Relaxed structures from a DFT study of Pt on Zn's site in ZnO (P63mc)

They can include metastable forms, forms that only their symmetry keeps from distorting, and reference structures, such as a clean host or a free molecule. Many lattices were held, and may come from another functional. Learned potentials proposed many of the starting structures, and made any amorphous part.

A supercell with the defect (70 O, 1 Pt and 69 Zn atoms, charge +2, net moment 2 μB), relaxed in HSE06:
140
Lattice="0 11.2078 -5.2115 8.0885 -8.4059 -5.2115 -8.0885 -8.4059 -5.2115" pbc="T T T"
O -0.104 -9.273 -13.56
O 0.002 -3.736 -13.646
Zn -0.015 -7.346 -12.965
Zn -1.622 -4.65 -13.023
Zn 1.617 -4.647 -13.006
Zn -3.216 -1.877 -13.028
Zn 0.019 -1.862 -13.04
Zn 3.217 -1.863 -13.04
O 1.619 -10.279 -11.306
O -3.223 -7.472 -11.06
O 0.01 -1.874 -11.061
O 3.227 -1.874 -11.061
O -1.62 0.931 -11.065
O 1.618 0.932 -11.069
O 4.856 0.931 -11.065
O -0.01 -13.082 -11.029
O -1.625 -10.288 -11.03
O 0.012 -7.456 -11.019
O 3.224 -7.456 -11.019
O -1.612 -4.667 -11.043
O 1.618 -4.671 -11.034
O -3.238 -1.874 -11.044
O -4.858 0.94 -11.046
Zn 1.618 -12.149 -10.475
Zn -0.002 -9.339 -10.482
Zn 0.003 -14.957 -10.403
Zn -1.621 -12.152 -10.391
Zn -1.624 -6.53 -10.41
Zn 1.618 -6.515 -10.366
Zn -3.223 -3.744 -10.421
Zn 0.007 -3.732 -10.408
Zn 3.229 -3.732 -10.409
Zn -4.746 -0.869 -10.415
Zn -1.592 -0.933 -10.445
Zn 1.618 -0.932 -10.432
Zn 4.829 -0.933 -10.445
Zn -6.471 1.886 -10.417
Zn -3.218 1.882 -10.431
Zn 0 1.851 -10.428
Zn 3.237 1.851 -10.428
Zn 6.454 1.882 -10.431
O 1.618 -12.125 -8.505
O 0.018 -9.353 -8.51
O 3.218 -9.353 -8.51
O -4.849 -6.558 -8.457
O -1.606 -0.929 -8.463
O 1.618 -0.923 -8.456
O 4.842 -0.93 -8.463
O -3.225 1.884 -8.451
O 0 1.865 -8.451
O 3.236 1.865 -8.451
O 6.461 1.884 -8.451
O -1.613 -12.145 -8.427
O -3.229 -9.347 -8.44
O -1.62 -6.545 -8.439
O 1.618 -6.528 -8.395
O 4.856 -6.545 -8.439
O -6.472 -3.867 -8.356
O -3.236 -3.738 -8.442
O 0.009 -3.735 -8.42
O 3.226 -3.735 -8.42
O 6.471 -3.738 -8.442
O -6.471 1.874 -8.438
O 1.618 4.644 -8.448
O -4.855 4.669 -8.434
O -1.612 4.675 -8.449
O 4.848 4.675 -8.449
O -4.748 -0.865 -8.349
Pt -6.469 -1.876 -8.124
Zn -4.851 -10.251 -7.819
Zn -1.598 -10.27 -7.834
Zn 1.618 -10.276 -7.826
Zn 4.833 -10.27 -7.834
Zn -3.227 -7.487 -7.812
Zn -0.005 -7.497 -7.838
Zn 3.24 -7.497 -7.838
Zn -4.758 -4.75 -7.761
Zn -1.601 -4.686 -7.821
Zn 1.618 -4.665 -7.768
Zn 4.835 -4.686 -7.821
Zn -3.124 -1.912 -7.765
Zn 0.016 -1.856 -7.827
Zn 3.219 -1.856 -7.827
Zn 6.359 -1.913 -7.765
Zn -1.615 0.935 -7.825
Zn 1.618 0.938 -7.823
Zn 4.85 0.935 -7.825
Zn -4.837 1.062 -7.753
Zn -0.019 3.719 -7.83
Zn 3.254 3.72 -7.83
Zn -3.23 3.756 -7.811
Zn -1.636 6.529 -7.817
O -0.014 -7.493 -5.855
O 3.249 -7.493 -5.855
O -6.471 -7.469 -5.843
O -3.241 -7.467 -5.839
O 6.477 -7.468 -5.839
O -4.843 -4.677 -5.817
O -1.628 -4.675 -5.842
O 4.864 -4.675 -5.842
O -3.227 -1.882 -5.819
O -0.004 -1.849 -5.845
O 3.24 -1.849 -5.845
O -1.63 0.934 -5.848
O 1.618 0.942 -5.843
O -3.241 3.739 -5.832
O -0.007 3.736 -5.843
O 3.242 3.736 -5.843
O -1.614 6.531 -5.833
O 0.005 9.345 -5.834
O 1.618 -4.67 -5.744
Zn 1.618 -6.605 -5.272
Zn -0.048 -3.703 -5.254
Zn 3.284 -3.702 -5.254
Zn -4.85 -0.933 -5.27
Zn -4.856 -6.552 -5.192
Zn -1.618 -6.545 -5.22
Zn 4.853 -6.545 -5.22
Zn -3.232 -3.746 -5.18
Zn -1.617 -0.92 -5.199
Zn 1.618 -0.924 -5.216
Zn 4.853 -0.92 -5.199
Zn -0.011 1.847 -5.224
Zn 3.246 1.847 -5.224
Zn -3.229 1.876 -5.198
Zn 1.618 4.542 -5.213
Zn -1.63 4.662 -5.21
Zn -0.105 7.536 -5.203
O 1.619 6.534 -4.938
O -3.239 -3.74 -3.215
O -0.017 -3.725 -3.224
O 3.252 -3.725 -3.223
O -1.624 -0.941 -3.228
O 1.618 -0.938 -3.236
O -0.005 1.848 -3.246
Zn 1.618 -4.676 -3.093
Zn -0.002 -1.845 -2.607
Zn -1.626 0.919 -2.601
Zn 1.618 0.928 -2.607
Zn -0.097 3.655 -2.55

A supercell with the defect (70 O, 1 Pt and 69 Zn atoms, charge +2), relaxed in HSE06:
140
Lattice="0 11.2078 -5.2115 8.0885 -8.4059 -5.2115 -8.0885 -8.4059 -5.2115" pbc="T T T"
O 0.222 -9.308 -13.559
O 0.004 -3.777 -13.647
Pt -0.183 -7.373 -13.379
Zn 1.611 -4.694 -13.006
Zn 0.014 -1.873 -13.017
Zn 3.228 -1.9 -13.024
Zn -3.239 -1.815 -13.034
Zn -1.674 -4.477 -12.94
O -0.093 -7.422 -11.329
O 0.009 -13.075 -11.051
O -1.598 -10.252 -11.065
O 1.606 -4.69 -11.055
O -3.214 -1.861 -11.058
O -1.622 0.922 -11.068
O 1.582 0.923 -11.07
O 4.797 0.926 -11.053
O 1.642 -10.274 -11.013
O -3.282 -7.475 -11.016
O 3.241 -7.497 -11.015
O -1.621 -4.632 -11.007
O 0.013 -1.882 -11.045
O 3.239 -1.877 -11.045
O -4.876 0.923 -11.049
Zn 0.017 -9.302 -10.501
Zn 1.586 -6.57 -10.505
Zn -1.667 -6.512 -10.464
Zn 3.166 1.884 -10.451
Zn 6.253 1.997 -10.451
Zn -0.012 -14.929 -10.416
Zn 1.62 -12.152 -10.4
Zn -1.599 -12.125 -10.424
Zn -3.256 -3.712 -10.396
Zn 0.015 -3.727 -10.38
Zn 3.229 -3.747 -10.431
Zn -4.82 -0.946 -10.419
Zn -1.594 -0.937 -10.413
Zn 1.619 -0.934 -10.418
Zn 4.842 -0.938 -10.425
Zn -6.41 1.88 -10.405
Zn -3.226 1.856 -10.44
Zn -0.019 1.87 -10.433
O -1.595 -12.146 -8.451
O 0.004 -9.319 -8.524
O -1.61 -6.559 -8.496
O 1.593 -6.554 -8.527
O 3.248 -3.736 -8.457
O 6.508 -3.687 -8.454
O -4.743 -0.996 -8.452
O -3.237 1.853 -8.456
O -0.018 1.885 -8.457
O 3.181 1.89 -8.469
O 1.603 4.681 -8.451
O 4.813 4.722 -8.461
O 1.624 -12.156 -8.432
O -3.225 -9.35 -8.437
O 3.23 -9.337 -8.416
O -4.861 -6.55 -8.421
O 4.845 -6.509 -8.44
O -3.221 -3.77 -8.428
O -6.451 -3.738 -8.447
O 0.017 -3.734 -8.406
O -1.563 -0.939 -8.423
O 1.642 -0.93 -8.428
O 4.905 -0.914 -8.442
O -4.881 4.618 -8.444
O -1.631 4.669 -8.442
O -6.401 1.667 -8.342
O 6.239 2.012 -8.341
Zn -4.836 -10.271 -7.821
Zn -1.588 -10.27 -7.837
Zn 1.594 -10.275 -7.839
Zn 4.82 -10.302 -7.824
Zn -3.224 -7.477 -7.828
Zn -0.001 -7.477 -7.827
Zn 3.217 -7.454 -7.844
Zn -4.839 -4.688 -7.799
Zn -1.599 -4.705 -7.832
Zn 1.641 -4.7 -7.847
Zn 4.878 -4.637 -7.828
Zn -3.14 -1.922 -7.801
Zn 0.042 -1.873 -7.771
Zn 3.26 -1.88 -7.835
Zn 6.505 -1.851 -7.803
Zn -1.606 0.936 -7.822
Zn 1.575 0.945 -7.826
Zn -3.235 3.719 -7.822
Zn -0.006 3.744 -7.819
Zn 3.219 3.752 -7.821
Zn -1.63 6.523 -7.812
Zn 1.637 6.534 -7.829
Zn -6.288 -1.931 -7.745
Zn -4.717 0.81 -7.748
Zn 4.665 0.892 -7.741
O -0.007 -7.474 -5.858
O 3.226 -7.459 -5.861
O 1.635 -4.684 -5.863
O 4.866 -4.625 -5.854
O 3.255 -1.857 -5.855
O -6.494 -7.504 -5.808
O -3.245 -7.486 -5.846
O 6.444 -7.416 -5.847
O -4.859 -4.684 -5.824
O -1.623 -4.696 -5.848
O -3.227 -1.89 -5.821
O -1.629 0.953 -5.838
O 1.605 0.959 -5.844
O -3.233 3.745 -5.845
O 3.237 3.749 -5.842
O 0.002 3.754 -5.839
O -1.594 6.569 -5.819
O 1.627 6.563 -5.842
O 0.01 -1.866 -5.747
Zn 0.005 -3.798 -5.267
Zn 1.673 -0.895 -5.254
Zn -1.626 -6.56 -5.211
Zn -4.851 -6.548 -5.215
Zn 1.606 -6.546 -5.216
Zn 4.807 -6.477 -5.229
Zn -3.232 -3.764 -5.206
Zn 3.234 -3.725 -5.23
Zn -4.828 -0.953 -5.164
Zn -1.652 -0.901 -5.244
Zn 4.869 -0.942 -5.193
Zn -3.244 1.89 -5.199
Zn -0.01 1.889 -5.211
Zn 3.204 1.898 -5.18
Zn -1.62 4.672 -5.223
Zn 1.622 4.674 -5.215
Zn 0.026 7.41 -5.2
O -0.13 9.411 -4.979
O -3.241 -3.758 -3.223
O -0.005 -3.752 -3.232
O 3.224 -3.715 -3.249
O -1.646 -0.918 -3.21
O 1.627 -0.919 -3.223
O -0.002 1.877 -3.229
Zn -0.008 -1.865 -3.076
Zn -1.632 0.974 -2.618
Zn 1.606 0.953 -2.586
Zn 0.016 3.746 -2.604
